Relaxed structures from a DFT study of a regular As-As bond near the interface of Al2O3 on As-terminated In0.5Ga0.5As(001)

They can include metastable forms and reference structures, such as a clean host or a free molecule. Learned potentials proposed many of the starting structures, and made any amorphous part.

A reaction's end (Al58As56Ga24H6In24O82), relaxed in r2SCAN:
250
Lattice="11.849 0 0 0 11.7451 0 -0.5169 -0.4714 31.2563" pbc="T T T"
As 0.926 0.735 0.249
As 7.964 2.111 0.219
As 4.159 4.726 0.21
As 8.126 7.749 0.274
As 10.664 4.847 0.405
H 5.266 5.753 0.401
As 0.686 6.512 0.5
As 9.618 9.708 0.64
As 3.49 9.37 0.665
In 11.818 2.77 1.569
In 5.816 8.733 1.567
Ga 2.665 11.484 1.618
Ga 8.544 0.021 1.733
In 5.748 2.946 1.669
Ga 2.641 5.728 1.905
Ga 9.023 5.942 1.866
In 11.712 8.618 1.884
As 4.134 1.314 3.004
As 10.101 1.394 3.107
As 7.408 4.417 3.107
As 4.21 7.197 3.185
As 7.284 10.184 3.211
As 1.445 4.12 3.297
As 1.411 10.138 3.304
As 10.162 7.288 3.511
Ga 8.709 2.833 4.572
In 5.679 11.67 4.633
Ga 2.879 2.724 4.667
In 5.744 5.716 4.685
Ga 2.828 8.646 4.668
In 11.604 11.622 4.661
In 11.745 5.646 4.772
Ga 8.681 8.749 4.763
As 1.455 1.285 6.111
As 7.35 1.36 6.071
As 10.053 4.222 6.149
As 4.145 10.158 6.132
As 4.206 4.194 6.153
As 1.485 7.185 6.157
As 7.329 7.211 6.151
As 10.072 10.171 6.195
Ga 8.697 -0.1 7.578
In 5.799 2.766 7.642
In 11.71 2.765 7.574
Ga 2.835 5.699 7.574
Ga 8.713 5.736 7.603
In 11.699 8.649 7.612
In 5.744 8.691 7.598
Ga 2.784 11.585 7.626
As 10.101 1.308 9.033
As 1.452 4.26 9.024
As 4.184 7.162 9.033
As 7.355 10.158 9.037
As 4.176 1.302 9.095
As 7.371 4.269 9.098
As 10.087 7.185 9.084
As 1.441 10.111 9.104
In 11.661 -0.157 10.542
Ga 2.815 2.828 10.506
Ga 8.774 2.776 10.497
In -0.156 5.678 10.526
Ga 2.835 8.599 10.509
Ga 8.692 8.684 10.513
In 5.746 5.733 10.56
In 5.788 11.577 10.562
As 1.418 1.387 11.929
As 7.42 1.329 11.976
As 10.13 4.174 12
As 1.485 7.115 11.97
As 7.342 7.208 12.006
As 4.234 10.024 11.972
As 10.036 10.139 12.001
As 4.164 4.263 12.051
Ga 2.835 -0.141 13.216
In -0.187 8.574 13.315
In 5.853 2.805 13.443
Ga 8.718 5.666 13.362
Ga 8.725 -0.101 13.524
In -0.119 2.768 13.566
Ga 2.783 5.698 13.565
In 5.796 8.626 13.605
As 1.336 10.256 14.566
As 4.235 1.21 14.702
As 10.133 7.047 14.76
As 7.41 4.281 14.945
As 7.442 10.151 15.017
As 10.136 1.324 15.089
As 1.452 4.2 15.123
As 4.113 7.179 15.081
Ga 2.67 8.97 16.097
Ga 2.964 2.547 16.295
Ga 8.972 8.594 16.268
In 5.654 -0.203 16.394
In -0.162 11.377 16.409
Ga 8.781 2.894 16.502
In 5.815 5.647 16.539
In 11.537 5.661 16.497
As 0.77 7.911 17.395
As 1.996 0.62 17.708
As 7.54 7.266 17.667
H 8.43 0.294 17.753
As 7.336 1.343 17.793
As 4.587 3.567 17.775
H 4.742 7.767 17.786
As 3.627 10.524 17.782
As 10.727 9.429 17.867
As 9.994 4.401 18.214
O 4.587 7.844 18.748
H 1.248 7.742 18.826
H 3.975 8.63 18.839
Al 3.01 4.027 19.445
Al 6.275 7.935 19.679
O 9.565 11.419 19.744
Al -0.173 3.69 19.831
O 1.374 4.679 19.762
Al 8.529 5.982 19.761
O 0.012 1.883 19.941
Al 1.615 1.038 20.1
O 6.727 6.18 20.107
O 6.729 9.637 20.076
Al 7.462 1.698 20.246
O 4.546 0.4 20.312
O 9.303 7.438 20.293
Al 10.385 0.976 20.482
O 9.141 2.269 20.524
O 2.744 2.489 20.498
Al 8.286 10.536 20.48
O 3.761 5.194 20.639
Al 4.477 2.019 20.744
O 6.101 2.772 20.734
Al 5.625 10.911 20.789
O 7.169 0.111 21.033
Al 2.042 5.854 21.067
Al 5.323 5.913 21.119
O 5.182 7.671 21.248
O 1.265 -0.137 21.311
O 2.512 7.53 21.432
O 11.125 3.851 21.546
O 8.647 4.965 21.452
O 0.302 6.401 21.675
Al 9.941 8.192 21.667
Al 9.303 3.377 21.936
O -0.265 8.951 21.906
O 9.096 9.794 21.87
O 4.659 10.153 22.106
Al 3.884 8.484 22.158
O 10.555 0.66 22.256
Al 0.713 10.419 22.407
O 4.35 2.707 22.482
Al 6.157 3.343 22.472
O 1.922 4.781 22.535
O 6.176 5.152 22.512
Al 1.03 7.845 22.452
O 7.783 2.57 22.635
Al 0.113 4.964 22.638
Al 7.937 5.88 22.821
Al 2.696 3.268 22.871
O 9.235 7.156 22.996
O 2.046 9.391 23.02
Al 9.742 10.785 23.194
Al 11.398 1.822 23.318
O 1.231 2.415 23.329
O 10.1 2.999 23.616
O 5.886 0.797 23.748
Al 4.778 11.041 23.662
O 4.008 7.742 23.813
O 11.428 10.698 23.844
O 8.495 0.002 23.996
Al 7.505 1.468 23.985
O 3.534 0.564 24.189
O 1.145 7.401 24.177
O 6.08 3.204 24.32
O 8.322 4.847 24.307
O 11.417 5.174 24.336
O 7.039 6.986 24.318
O 6.124 10.056 24.411
Al 4.641 1.989 24.474
O 9.038 9.405 24.532
Al 8.763 7.676 24.638
O 3.198 3.325 24.661
Al 2.551 8.6 24.659
Al 5.336 7.208 24.831
Al 9.928 4.274 24.865
O 3.753 10.004 24.913
O -0.069 1.387 25.015
Al 6.654 4.746 25.031
Al 7.731 10.447 24.979
Al 1.48 2.375 25.252
O 5.042 5.509 25.303
Al -0.152 -0.304 25.417
Al 0.747 6.126 25.359
Al 3.012 -0.27 25.733
O 7.901 1.679 25.775
Al 3.555 4.649 25.849
O 2.407 5.915 25.966
O 9.548 6.971 25.988
Al 5.328 9.882 26.039
O 1.347 10.74 25.96
O 2.432 1.316 26.338
O 4.93 2.02 26.289
O 0.946 3.669 26.273
O 9.849 3.457 26.425
O 5.315 8.126 26.353
O 2.233 8.453 26.405
O 10.298 0.029 26.495
Al 9.526 1.668 26.585
O 7.126 10.272 26.621
Al 6.568 2.405 26.71
O 6.837 4.168 26.691
O 4.426 11.153 26.919
O 0.256 6.731 26.959
Al 10.537 7.578 27.282
O 11.133 9.267 27.301
Al 1.123 9.569 27.4
O 3.469 3.875 27.482
Al 2.11 6.981 27.531
Al 3.496 2.058 27.572
Al 1.1 3.671 28.006
Al 10.617 10.842 28.018
Al 5.192 7.641 28.078
Al 9.685 3.722 28.275
Al 6.758 4.881 28.303
O 3.824 6.542 28.267
Al 7.697 10.031 28.286
O 9.381 1.942 28.355
O 6.902 2.055 28.379
O 6.586 6.613 28.442
O 8.424 8.477 28.382
O 0.459 11.151 28.397
O 1.848 2.152 28.665
O 11.337 4.121 28.685
O 8.458 4.922 28.749
O 1.668 5.321 28.72
O 1.747 8.457 28.726
O 9.046 11.133 28.749
Al 4.751 11.245 28.683
O 4.697 9.179 28.814
O 4.457 1.363 28.932
O 10.318 6.775 28.875
Al 3.623 4.908 28.998
O 6.547 11.192 29.03
Al 8.429 6.87 29.118
Al 7.995 0.837 29.185
O 5.432 4.125 29.183
O 2.969 11.057 29.207
Al 1.546 0.479 29.379
Al -0.107 5.75 29.354
Al 3.052 9.294 29.617
Al 5.696 2.39 29.676
H 9.532 9.422 30.467

A reaction's end (Al58As56Ga24H6In24O82), relaxed in r2SCAN:
250
Lattice="11.849 0 0 0 11.7451 0 -0.5169 -0.4714 31.2563" pbc="T T T"
As 7.957 2.096 0.233
As 4.154 4.731 0.222
As 0.922 0.741 0.251
As 8.127 7.756 0.275
As 10.676 4.872 0.414
H 5.262 5.758 0.393
As 0.699 6.536 0.504
As 9.619 9.716 0.639
As 3.488 9.379 0.67
In -0.025 2.786 1.567
In 5.818 8.744 1.565
Ga 2.668 11.498 1.617
Ga 8.546 0.029 1.74
In 5.748 2.963 1.682
Ga 2.646 5.746 1.913
Ga 9.028 5.963 1.871
In 11.717 8.642 1.885
As 4.135 1.33 3.007
As 10.106 1.412 3.105
As 7.415 4.437 3.109
As 4.216 7.215 3.189
As 7.284 10.199 3.21
As 1.447 4.137 3.298
As 1.418 10.158 3.309
As 10.169 7.312 3.513
In 5.687 -0.051 4.634
Ga 8.719 2.855 4.572
Ga 2.885 2.748 4.669
In 5.752 5.741 4.689
Ga 2.837 8.669 4.671
In 11.614 11.649 4.663
In 11.753 5.67 4.773
Ga 8.689 8.777 4.761
As 1.462 1.314 6.113
As 7.356 1.387 6.07
As 10.057 4.251 6.148
As 7.333 7.247 6.148
As 4.155 10.184 6.131
As 4.21 4.222 6.153
As 1.492 7.211 6.157
As 10.078 10.202 6.195
Ga 8.707 -0.065 7.58
In 5.809 2.8 7.64
In 11.72 2.8 7.572
Ga 2.84 5.728 7.578
Ga 8.717 5.774 7.593
In 5.759 8.729 7.605
In 11.709 8.683 7.608
Ga 2.798 11.617 7.621
As 10.107 1.349 9.032
As 1.453 4.295 9.031
As 4.195 7.195 9.028
As 7.365 10.202 9.048
As 4.184 1.338 9.091
As 7.376 4.315 9.088
As 10.089 7.224 9.074
As 1.453 10.147 9.094
In -0.168 -0.114 10.528
Ga 8.783 2.833 10.485
Ga 2.824 2.861 10.506
In -0.169 5.715 10.521
Ga 2.847 8.636 10.496
Ga 8.71 8.725 10.515
In 5.803 -0.111 10.57
In 5.752 5.77 10.562
As 1.423 1.428 11.933
As 1.481 7.155 11.942
As 7.423 1.42 11.972
As 10.123 4.222 12.014
As 4.171 4.292 12.049
As 7.359 7.242 12
As 4.242 10.068 11.958
As 10.065 10.189 11.993
Ga 2.844 -0.104 13.212
In -0.149 8.632 13.312
Ga 8.693 5.694 13.393
Ga 8.77 0.002 13.474
In 5.883 2.892 13.489
Ga 2.771 5.734 13.528
In -0.111 2.821 13.568
In 5.819 8.678 13.58
As 1.38 10.286 14.59
As 4.257 1.247 14.682
As 10.17 7.076 14.74
As 7.495 10.258 14.923
As 7.34 4.423 15.04
As 4.08 7.23 15.001
As 10.152 1.393 15.108
As 1.463 4.235 15.135
Ga 2.733 8.988 16.122
Ga 9.086 8.734 16.157
Ga 2.979 2.551 16.29
In 5.66 -0.192 16.367
In -0.103 11.446 16.41
Ga 8.722 2.955 16.483
In 11.562 5.723 16.511
In 5.576 5.797 16.65
H 6.194 8.732 16.884
As 7.229 7.742 17.375
As 0.801 7.963 17.407
H 8.446 0.329 17.723
As 2.085 0.591 17.722
As 7.337 1.361 17.776
As 4.596 3.572 17.776
As 10.756 9.488 17.85
As 3.724 10.459 17.836
As 9.945 4.489 18.225
O 4.705 7.404 18.808
H 1.242 7.784 18.848
H 3.89 7.904 18.91
Al 3.006 3.996 19.449
Al 6.216 7.896 19.629
O 9.536 11.424 19.741
Al -0.192 3.712 19.841
O 1.376 4.664 19.765
O -0.011 1.899 19.898
Al 8.621 5.861 19.973
O 6.84 6.137 19.963
Al 1.593 1.033 20.086
O 6.716 9.597 20.063
Al 7.448 1.674 20.23
O 9.329 7.401 20.256
O 4.504 0.365 20.352
Al 10.371 0.978 20.468
O 9.121 2.274 20.523
O 2.732 2.471 20.515
Al 8.259 10.518 20.461
O 3.78 5.136 20.647
O 6.082 2.739 20.734
Al 4.458 1.982 20.779
Al 5.595 10.861 20.758
O 7.135 0.085 21.004
Al 5.393 5.848 20.98
Al 2.081 5.833 21.081
O 1.203 -0.134 21.297
O 5.337 7.576 21.331
O 2.569 7.511 21.451
O 11.122 3.837 21.563
O 8.678 4.938 21.553
Al 9.936 8.179 21.646
O 0.337 6.391 21.659
O 9.088 9.778 21.848
O -0.271 8.927 21.89
Al 9.304 3.32 21.98
O 4.663 10.086 22.099
O 10.526 0.68 22.246
Al 4.002 8.379 22.151
O 6.199 5.116 22.434
Al 1.053 7.845 22.445
Al 0.687 10.407 22.4
O 4.344 2.675 22.501
Al 6.149 3.321 22.469
O 1.926 4.761 22.545
O 7.772 2.54 22.646
Al 0.121 4.966 22.637
Al 2.691 3.245 22.877
Al 7.893 5.878 22.889
O 9.228 7.145 22.981
O 1.987 9.392 23.056
Al 9.715 10.777 23.18
Al 11.393 1.802 23.329
O 1.226 2.394 23.339
O 10.091 2.976 23.643
Al 4.763 10.999 23.651
O 5.87 0.762 23.755
O 4.015 7.715 23.829
O 11.397 10.705 23.827
O 8.474 -0.011 23.99
Al 7.479 1.448 23.999
O 3.517 0.531 24.181
O 1.16 7.351 24.162
O 6.072 3.171 24.318
O 11.41 5.156 24.333
O 7.046 6.995 24.289
O 8.299 4.827 24.354
O 6.115 10.023 24.409
Al 4.627 1.953 24.474
O 9.034 9.404 24.521
Al 8.772 7.679 24.624
Al 2.543 8.58 24.646
O 3.196 3.302 24.669
Al 5.351 7.181 24.833
Al 9.925 4.261 24.882
O 3.747 9.978 24.913
O -0.077 1.369 25.026
Al 7.716 10.433 24.975
Al 6.652 4.667 25.086
Al 1.473 2.354 25.257
O 5.065 5.479 25.311
Al -0.168 -0.326 25.411
Al 0.759 6.091 25.353
Al 3 -0.298 25.729
O 7.886 1.648 25.79
Al 3.564 4.623 25.855
O 2.418 5.89 25.97
O 9.547 6.96 25.973
Al 5.318 9.855 26.036
O 1.331 10.72 25.958
O 2.426 1.292 26.337
O 4.922 1.982 26.291
O 0.94 3.655 26.273
O 9.839 3.434 26.436
O 5.323 8.098 26.358
O 2.222 8.431 26.396
O 10.284 0.004 26.495
Al 9.515 1.643 26.593
O 7.117 10.258 26.619
Al 6.553 2.342 26.746
O 6.822 4.106 26.734
O 0.257 6.701 26.947
O 4.416 11.124 26.919
Al 10.543 7.547 27.271
O 11.125 9.239 27.297
Al 1.114 9.546 27.395
O 3.474 3.849 27.486
Al 2.107 6.961 27.526
Al 3.485 2.031 27.575
Al 1.087 3.649 28.008
Al 10.606 10.813 28.015
Al 5.188 7.613 28.083
Al 9.676 3.695 28.286
Al 6.748 4.843 28.337
O 3.817 6.516 28.271
Al 7.683 10.007 28.285
O 9.369 1.916 28.363
O 6.889 2.01 28.41
O 8.402 8.451 28.379
O 0.445 11.124 28.4
O 6.576 6.576 28.453
O 1.838 2.129 28.66
O 11.328 4.095 28.693
O 1.66 5.292 28.724
O 1.738 8.431 28.721
Al 4.739 11.213 28.684
O 8.451 4.894 28.765
O 4.684 9.151 28.815
O 9.037 11.105 28.752
O 4.443 1.333 28.938
O 10.312 6.749 28.865
Al 3.608 4.884 29.004
O 6.535 11.159 29.039
Al 8.423 6.849 29.119
Al 7.99 0.803 29.207
O 5.42 4.088 29.208
O 2.953 11.031 29.199
Al 1.534 0.455 29.376
Al -0.118 5.723 29.367
Al 3.039 9.269 29.615
Al 5.678 2.353 29.699
H 9.532 9.427 30.465

A reaction's end (Al58As56Ga24H6In24O82), relaxed in r2SCAN:
250
Lattice="11.849 0 0 0 11.7451 0 -0.5169 -0.4714 31.2563" pbc="T T T"
As 0.882 0.7 0.225
As 7.971 2.063 0.232
As 4.149 4.72 0.242
As 8.115 7.754 0.252
As 10.66 4.856 0.426
H 5.259 5.743 0.422
As 0.684 6.521 0.531
As 9.608 9.706 0.629
As 3.444 9.336 0.653
In 11.805 2.753 1.554
In 5.785 8.732 1.55
Ga 2.633 11.466 1.595
Ga 8.533 0.011 1.738
In 5.738 2.932 1.677
Ga 2.634 5.726 1.927
Ga 9.003 5.951 1.862
In 11.69 8.63 1.894
As 4.105 1.305 2.989
As 10.09 1.392 3.107
As 7.394 4.42 3.101
As 4.197 7.204 3.192
As 7.259 10.18 3.197
As 1.423 4.109 3.292
As 1.397 10.144 3.31
As 10.136 7.296 3.512
In 5.658 -0.069 4.62
Ga 8.698 2.841 4.563
Ga 2.861 2.724 4.662
In 5.73 5.721 4.684
Ga 2.815 8.654 4.671
In 11.593 11.632 4.666
In 11.726 5.648 4.76
Ga 8.656 8.761 4.759
As 1.438 1.298 6.114
As 7.325 1.376 6.055
As 4.183 4.204 6.145
As 10.03 4.237 6.144
As 1.462 7.193 6.145
As 4.13 10.172 6.128
As 7.299 7.233 6.15
As 10.047 10.186 6.189
Ga 8.673 -0.075 7.566
In 5.78 2.784 7.633
In 11.689 2.784 7.569
Ga 2.811 5.713 7.566
Ga 8.688 5.76 7.587
In 5.724 8.717 7.61
In 11.68 8.664 7.598
Ga 2.772 11.601 7.619
As 10.074 1.33 9.024
As 1.425 4.283 9.02
As 4.15 7.186 9.027
As 7.33 10.205 9.041
As 4.158 1.323 9.087
As 7.346 4.299 9.083
As 10.054 7.215 9.065
As 1.422 10.13 9.086
In 11.649 -0.134 10.52
Ga 2.794 2.846 10.491
Ga 8.745 2.806 10.479
In 11.647 5.703 10.502
In 5.728 5.771 10.546
Ga 2.798 8.621 10.508
Ga 8.684 8.736 10.499
In 5.768 -0.12 10.582
As 1.389 1.413 11.916
As 7.395 1.403 11.993
As 10.097 4.195 11.99
As 4.137 4.293 12.019
As 1.399 7.159 11.952
As 7.32 7.274 11.973
As 4.205 10.052 11.962
As 10.032 10.189 11.999
Ga 2.797 -0.121 13.204
Ga 8.683 5.72 13.305
In 11.623 8.629 13.365
Ga 8.726 -0.031 13.512
In 5.836 2.897 13.47
Ga 2.725 5.727 13.484
In -0.152 2.784 13.558
In 5.791 8.685 13.606
As 1.341 10.276 14.611
As 4.228 1.236 14.655
As 10.084 7.038 14.773
As 7.33 4.492 14.953
As 4.039 7.2 14.952
As 7.503 10.196 14.989
As 10.12 1.394 15.147
As 1.45 4.197 15.087
Ga 2.777 8.999 16.099
In 5.667 -0.177 16.329
Ga 2.94 2.511 16.27
Ga 8.728 3.108 16.426
In -0.226 5.734 16.45
Ga 8.88 8.459 16.357
In -0.16 11.38 16.472
In 5.596 5.785 16.558
As 0.861 7.938 17.379
As 6.747 7.901 17.514
As 2.08 0.53 17.704
H 8.58 0.844 17.685
As 7.267 1.638 17.719
As 4.582 3.59 17.685
As 3.799 10.429 17.828
H 8.444 10.999 17.786
As 10.743 9.324 17.877
H 7.323 9.854 18.046
As 10.036 4.595 18.256
O 8.014 10.447 18.456
H 1.301 7.69 18.809
Al 3.051 3.967 19.408
O 9.789 -0.193 19.844
O 0.065 2.03 19.838
O 1.452 4.694 19.751
Al -0.121 3.817 19.867
O 6.886 5.877 19.892
Al 1.597 1.052 20.034
Al 8.649 5.758 19.996
Al 6.9 7.832 19.954
Al 7.458 1.811 20.176
Al 8.366 10.642 20.278
Al 10.44 1.224 20.434
O 2.793 2.438 20.42
O 6.856 9.557 20.401
O 4.569 0.319 20.456
O 9.116 2.444 20.491
O 8.767 7.516 20.469
O 3.833 5.139 20.572
Al 4.462 1.94 20.843
O 6.054 2.779 20.763
Al 5.722 10.854 20.841
O 7.23 0.19 20.87
Al 5.474 5.719 20.911
Al 2.155 5.841 21.053
O 5.416 7.476 21.117
O 1.099 -0.083 21.246
O 2.636 7.524 21.421
O 11.211 3.822 21.624
O 8.766 4.977 21.625
O 0.399 6.381 21.598
Al 9.798 8.303 21.748
O -0.315 8.884 21.839
O 9.129 9.957 21.829
Al 4.144 8.307 22.049
Al 9.334 3.342 22.069
O 4.718 10.023 22.108
O 10.479 1.038 22.255
Al 0.648 10.404 22.319
O 6.224 5.1 22.438
Al 1.075 7.862 22.378
O 4.332 2.682 22.531
Al 6.165 3.302 22.508
O 2.008 4.802 22.544
O 7.802 2.526 22.676
Al 0.192 5.012 22.658
Al 7.888 5.892 22.922
Al 9.765 11.212 22.883
Al 2.74 3.314 23
O 9.236 7.172 23.045
O 1.922 9.427 23.023
Al 11.401 2.055 23.399
O 1.268 2.473 23.426
Al 4.782 10.966 23.644
O 5.884 0.752 23.712
O 11.325 10.832 23.667
O 10.09 3.179 23.754
O 4.077 7.708 23.753
O 8.497 -0.062 23.985
Al 7.492 1.412 24.017
O 1.238 7.34 24.088
O 3.538 0.512 24.184
O 6.072 3.148 24.339
O -0.348 5.211 24.345
O 7.036 7.01 24.284
O 8.251 4.862 24.387
O 6.149 10.025 24.411
Al 4.646 1.918 24.5
Al 2.567 8.592 24.566
O 3.251 3.299 24.744
Al 8.767 7.556 24.736
Al 5.354 7.178 24.837
O 9.036 9.217 24.903
O 3.762 9.959 24.881
O -0.117 1.416 25.038
Al 9.924 4.529 25.029
Al 7.781 10.348 24.993
Al 6.642 4.631 25.125
Al -0.216 -0.315 25.305
Al 1.474 2.34 25.324
O 5.083 5.478 25.338
Al 0.833 6.147 25.325
Al 2.985 -0.334 25.708
O 7.922 1.647 25.782
Al 3.602 4.615 25.918
O 9.639 6.596 25.934
O 1.28 10.704 25.858
O 2.457 5.881 25.976
Al 5.34 9.859 26.032
O 4.953 1.92 26.308
O 0.961 3.627 26.339
O 2.224 8.423 26.327
O 2.434 1.25 26.352
O 5.32 8.096 26.359
O 10.287 -0.005 26.454
O 9.841 3.493 26.481
Al 9.572 1.678 26.563
O 7.081 10.303 26.629
Al 6.582 2.296 26.762
O 6.808 4.066 26.768
O 0.298 6.701 26.921
O 4.378 11.076 26.925
Al 10.548 7.461 27.239
O 11.113 9.172 27.247
Al 1.095 9.514 27.318
O 3.514 3.814 27.524
Al 2.126 6.964 27.509
Al 3.504 1.988 27.594
Al 10.61 10.767 27.942
Al 1.088 3.611 28.064
Al 5.188 7.594 28.082
O 9.398 1.887 28.349
Al 9.683 3.675 28.319
O 3.819 6.491 28.27
O 8.432 8.384 28.267
Al 7.7 9.961 28.252
O 0.455 11.071 28.345
O 6.916 1.96 28.421
Al 6.745 4.814 28.367
O 6.571 6.551 28.452
O 1.855 2.086 28.68
O 1.749 8.422 28.665
O 9.059 11.05 28.721
Al 4.752 11.169 28.69
O 11.337 4.055 28.756
O 8.449 4.876 28.792
O 1.666 5.258 28.753
O 4.681 9.123 28.828
O 4.47 1.29 28.946
O 10.333 6.703 28.851
Al 3.606 4.864 29.032
Al 8.435 6.819 29.109
O 6.556 11.099 29.057
Al 8.023 0.75 29.196
O 2.959 11.011 29.218
O 5.438 4.05 29.252
Al 1.522 0.402 29.358
Al -0.105 5.689 29.407
Al 3.025 9.249 29.6
Al 5.704 2.308 29.706
H 9.531 9.426 30.459
